Relaxed structures from a DFT study of N2H4 adsorbed on a free monolayer of WSe2

They can include metastable forms and reference structures, such as a clean host or a free molecule. Learned potentials proposed many of the starting structures, and made any amorphous part.

A slab (H4N2Se32W16), relaxed in r2SCAN+rVV10 with the first atom held:
54
Lattice="13.1999 0 0 -6.5999 11.4314 0 0 0 20" pbc="T T F"
Se 1.65 0.953 5
Se 4.951 0.952 5
Se 8.252 0.953 5
Se 11.55 0.951 5.006
Se 0.001 3.811 5.004
Se 3.299 3.81 5.001
Se 6.603 3.81 5.001
Se 9.901 3.811 5.003
Se -1.649 6.667 5.004
Se 1.653 6.669 5.005
Se 4.95 6.67 5.002
Se 8.249 6.668 5.005
Se -3.298 9.524 5.001
Se 0.001 9.524 5.001
Se 3.302 9.524 5.002
Se 6.598 9.524 5.004
W 0.002 1.905 6.667
W 3.301 1.905 6.665
W 6.602 1.904 6.665
W 9.899 1.906 6.667
W -1.649 4.762 6.669
W 1.651 4.763 6.668
W 4.951 4.763 6.663
W 8.251 4.762 6.668
W -3.299 7.62 6.668
W 0.001 7.621 6.668
W 3.303 7.622 6.672
W 6.598 7.619 6.67
W -4.947 10.479 6.663
W -1.649 10.478 6.665
W 1.652 10.478 6.663
W 4.948 10.476 6.671
Se 8.25 0.95 8.331
Se 1.652 0.951 8.33
Se 4.951 0.952 8.329
Se 11.55 0.954 8.33
Se 0.002 3.81 8.332
Se 3.303 3.81 8.33
Se 6.599 3.81 8.33
Se 9.9 3.81 8.333
Se -1.649 6.668 8.333
Se 1.652 6.669 8.334
Se 4.95 6.662 8.334
Se 8.25 6.668 8.333
Se -3.299 9.527 8.33
Se 0.002 9.527 8.33
Se 3.294 9.527 8.335
Se 6.606 9.528 8.329
H 4.901 10.591 10.72
N 4.976 8.65 11.139
H 5.948 8.354 11.168
N 4.812 10.012 11.549
H 4.455 8.071 11.786
H 5.541 10.298 12.195

A slab (H4N2Se32W16), relaxed in r2SCAN+rVV10 with the first atom held:
54
Lattice="13.1999 0 0 -6.5999 11.4314 0 0 0 20" pbc="T T F"
Se 1.65 0.953 5
Se 4.947 0.952 5.003
Se 8.248 0.95 5.002
Se 11.55 0.951 5.003
Se 0.001 3.807 5.002
Se 3.298 3.807 5
Se 6.599 3.807 4.998
Se 9.898 3.807 4.998
Se -1.65 6.668 4.998
Se 1.649 6.665 5.002
Se 4.948 6.668 4.998
Se 8.249 6.667 4.998
Se -3.3 9.525 4.999
Se -0.001 9.525 5.002
Se 3.298 9.524 5.001
Se 6.598 9.525 4.998
W 0.002 1.902 6.668
W 3.297 1.905 6.67
W 6.598 1.904 6.666
W 9.898 1.905 6.665
W -1.653 4.762 6.661
W 1.652 4.76 6.667
W 4.949 4.762 6.661
W 8.249 4.761 6.663
W -3.301 7.62 6.663
W -0.001 7.619 6.666
W 3.299 7.62 6.665
W 6.599 7.62 6.663
W -4.952 10.478 6.661
W -1.652 10.477 6.666
W 1.649 10.477 6.667
W 4.949 10.475 6.665
Se 1.652 0.945 8.332
Se 11.547 0.949 8.328
Se 4.948 0.952 8.332
Se 8.248 0.952 8.33
Se -0.005 3.812 8.326
Se 3.304 3.811 8.331
Se 6.598 3.811 8.327
Se 9.899 3.811 8.328
Se -1.653 6.666 8.328
Se 1.649 6.666 8.331
Se 4.95 6.665 8.327
Se 8.248 6.667 8.326
Se -3.303 9.525 8.328
Se -0.002 9.524 8.33
Se 3.299 9.524 8.33
Se 6.601 9.525 8.329
H 0 1.742 10.7
H 1.345 3.83 11.092
N 1.589 2.846 11.154
N 0.475 2.037 11.546
H 2.304 2.746 11.863
H -0.194 2.566 12.098

A slab (H4N2Se32W16), relaxed in r2SCAN+rVV10 with the first atom held:
54
Lattice="13.1999 0 0 -6.5999 11.4314 0 0 0 20" pbc="T T F"
Se 1.65 0.953 5
Se 4.951 0.955 5.001
Se 8.251 0.955 5.002
Se 11.551 0.955 5.002
Se 0.001 3.813 5.001
Se 3.301 3.814 5
Se 6.601 3.813 5.002
Se 9.901 3.813 5.002
Se -1.648 6.671 5.001
Se 1.651 6.671 5.001
Se 4.951 6.672 5
Se 8.251 6.671 5.002
Se -3.301 9.53 5.002
Se 0.002 9.529 5.001
Se 3.301 9.529 5.001
Se 6.602 9.53 4.999
W 0.003 1.908 6.664
W 3.299 1.908 6.663
W 6.601 1.908 6.666
W 9.901 1.908 6.666
W -1.649 4.766 6.666
W 1.651 4.766 6.665
W 4.951 4.766 6.665
W 8.251 4.764 6.667
W -3.297 7.624 6.664
W 0.001 7.624 6.666
W 3.301 7.624 6.665
W 6.599 7.627 6.664
W -4.952 10.482 6.669
W -1.649 10.481 6.664
W 1.652 10.482 6.666
W 4.953 10.48 6.665
Se 1.651 0.956 8.331
Se 4.949 0.955 8.329
Se 8.251 0.955 8.331
Se 11.553 0.954 8.33
Se 0.002 3.812 8.329
Se 3.3 3.812 8.329
Se 6.6 3.813 8.33
Se 9.902 3.813 8.331
Se -1.649 6.672 8.33
Se 1.651 6.671 8.33
Se 4.952 6.673 8.33
Se 8.25 6.673 8.328
Se -3.3 9.53 8.329
Se 0.001 9.529 8.33
Se 3.303 9.529 8.33
Se 6.601 9.53 8.334
H 8.269 8.501 10.771
N -4.92 10.451 11.146
H -3.957 10.766 11.232
N -5.088 9.098 11.577
H -5.492 11.036 11.742
H -4.402 8.841 12.28
